Relaxed crystal structures

AuVO3 (Pnma), relaxed in r2SCAN:
{"group": "Pnma", "cell": {"a": 5.524, "b": 5.968, "c": 12.258}, "sites": [["Au", "4a", 0, 0, 0], ["V", "4c", 0.3428, 0.25, 0.1671], ["O", "4c", 0.6386, 0.25, 0.2205], ["O", "8d", 0.2976, 0.0199, 0.092]]}

Zr10IrVO24 (P1), relaxed in r2SCAN+U:
{"group": "P1", "cell": {"a": 6.866, "b": 7.28, "c": 9.408, "alpha": 93.18, "beta": 92.16, "gamma": 116.84}, "sites": [["Zr", "1a", 0, 0, 0], ["Zr", "1a", 0.012, 0.5427, 0.9569], ["Zr", "1a", 0.134, 0.7837, 0.648], ["Zr", "1a", 0.169, 0.3234, 0.605], ["Zr", "1a", 0.3185, 0.6709, 0.3372], ["Zr", "1a", 0.3603, 0.2101, 0.2923], ["Ir", "1a", 0.4357, 0.4611, 0.9893], ["Zr", "1a", 0.658, 0.329, 0.6776], ["Zr", "1a", 0.6905, 0.8727, 0.6296], ["Zr", "1a", 0.7965, 0.1154, 0.3092], ["Zr", "1a", 0.8295, 0.6549, 0.2643], ["V", "1a", 0.5367, 0.9957, 0.9338], ["O", "1a", 0.0331, 0.4871, 0.7249], ["O", "1a", 0.0323, 0.988, 0.223], ["O", "1a", 0.0456, 0.0202, 0.635], ["O", "1a", 0.0654, 0.7208, 0.4303], ["O", "1a", 0.0882, 0.6114, 0.1705], ["O", "1a", 0.1199, 0.315, 0.9824], ["O", "1a", 0.1264, 0.3311, 0.3759], ["O", "1a", 0.1047, 0.8294, 0.8767], ["O", "1a", 0.3781, 0.1644, 0.0472], ["O", "1a", 0.3629, 0.6582, 0.5607], ["O", "1a", 0.4091, 0.393, 0.7814], ["O", "1a", 0.3945, 0.72, 0.9549], ["O", "1a", 0.4196, 0.2709, 0.5116], ["O", "1a", 0.4443, 0.9753, 0.3074], ["O", "1a", 0.459, 0.995, 0.7175], ["O", "1a", 0.4541, 0.5097, 0.2065], ["O", "1a", 0.6907, 0.8164, 0.3883], ["O", "1a", 0.7225, 0.294, 0.8891], ["O", "1a", 0.7376, 0.057, 0.095], ["O", "1a", 0.7099, 0.3544, 0.2994], ["O", "1a", 0.7607, 0.9474, 0.8435], ["O", "1a", 0.7748, 0.636, 0.6438], ["O", "1a", 0.772, 0.6457, 0.0357], ["O", "1a", 0.7967, 0.1718, 0.548]]}

PtV2O6 (C2/c), relaxed in r2SCAN:
{"group": "C2/c", "cell": {"a": 9.703, "b": 3.611, "c": 14.171, "beta": 91.15}, "sites": [["Pt", "4a", 0, 0, 0], ["V", "8f", 0.2407, 0.2139, 0.3383], ["O", "8f", 0.0841, 0.1868, 0.3845], ["O", "8f", 0.3572, 0.2522, 0.4256], ["O", "8f", 0.2366, 0.2196, 0.1991]]}

PtV2O6 (C2/c), relaxed in r2SCAN+U:
{"group": "C2/c", "cell": {"a": 9.697, "b": 3.623, "c": 14.138, "beta": 91.49}, "sites": [["Pt", "4a", 0, 0, 0], ["V", "8f", 0.2393, 0.2134, 0.3382], ["O", "8f", 0.0826, 0.1869, 0.3841], ["O", "8f", 0.3568, 0.25, 0.4256], ["O", "8f", 0.2397, 0.2183, 0.1989]]}

IrVO4 (P21), relaxed in r2SCAN+U:
{"group": "P2_1", "cell": {"a": 5.785, "b": 4.638, "c": 5.439, "beta": 122.67}, "sites": [["V", "2a", 0.2354, 0.98, 0.7644], ["Ir", "2a", 0.7531, -0.0026, 0.7391], ["O", "2a", 0.1212, 0.1917, 0.9706], ["O", "2a", 0.9136, 0.7843, 0.5367], ["O", "2a", 0.4095, 0.6848, 0.0614], ["O", "2a", 0.6122, 0.3076, 0.4473]]}

IrV3O9 (P63/mmc), relaxed in r2SCAN+U:
{"group": "P6_3/mmc", "cell": {"a": 7.702, "c": 9.958}, "sites": [["Ir", "2a", 0, 0, 0], ["V", "6h", 0.1919, 0.3838, 0.25], ["O", "6h", 0.4567, 0.9134, 0.25], ["O", "12k", 0.1208, 0.2416, 0.1127]]}

IrV3O9 (P-6c2), relaxed in r2SCAN:
{"group": "P-6c2", "cell": {"a": 7.189, "c": 10.077}, "sites": [["Ir", "2c", "1/3", "2/3", 0], ["V", "6k", 0.0727, 0.2906, 0.25], ["O", "6k", 0.2532, 0.1913, 0.25], ["O", "12l", 0.1157, 0.4379, 0.1132]]}

RhV3O9 (P63/mmc), relaxed in r2SCAN:
{"group": "P6_3/mmc", "cell": {"a": 7.691, "c": 9.911}, "sites": [["Rh", "2a", 0, 0, 0], ["V", "6h", 0.192, 0.384, 0.25], ["O", "6h", 0.457, 0.914, 0.25], ["O", "12k", 0.1215, 0.243, 0.1126]]}

IrV3O9 (P-31c), relaxed in r2SCAN:
{"group": "P-31c", "cell": {"a": 7.287, "c": 20.097}, "sites": [["Ir", "2b", 0, 0, 0], ["Ir", "2a", 0, 0, 0.25], ["V", "12i", 0.3778, 0.253, 0.1259], ["O", "12i", 0.4835, 0.081, 0.128], ["O", "12i", 0.2384, 0.2018, 0.0557], ["O", "12i", 0.2254, 0.2118, 0.1927]]}

Cu3VO4 (C222), relaxed in r2SCAN+U:
{"group": "C222", "cell": {"a": 4.482, "b": 11.151, "c": 4.443}, "sites": [["Cu", "2a", 0, 0, 0], ["Cu", "4k", 0.25, 0.25, 0.7252], ["V", "2c", 0.5, 0, 0.5], ["O", "8l", 0.2256, 0.4115, 0.7286]]}

Cu3VO4 (P-1), relaxed in r2SCAN+U:
{"group": "P-1", "cell": {"a": 2.889, "b": 5.734, "c": 5.975, "alpha": 73.93, "beta": 76.75, "gamma": 90.23}, "sites": [["Cu", "1c", 0, 0.5, 0], ["Cu", "2i", 0.2677, 0.2042, 0.4712], ["V", "1d", 0.5, 0, 0], ["O", "2i", 0.1117, 0.1561, 0.794], ["O", "2i", 0.4296, 0.2755, 0.1433]]}
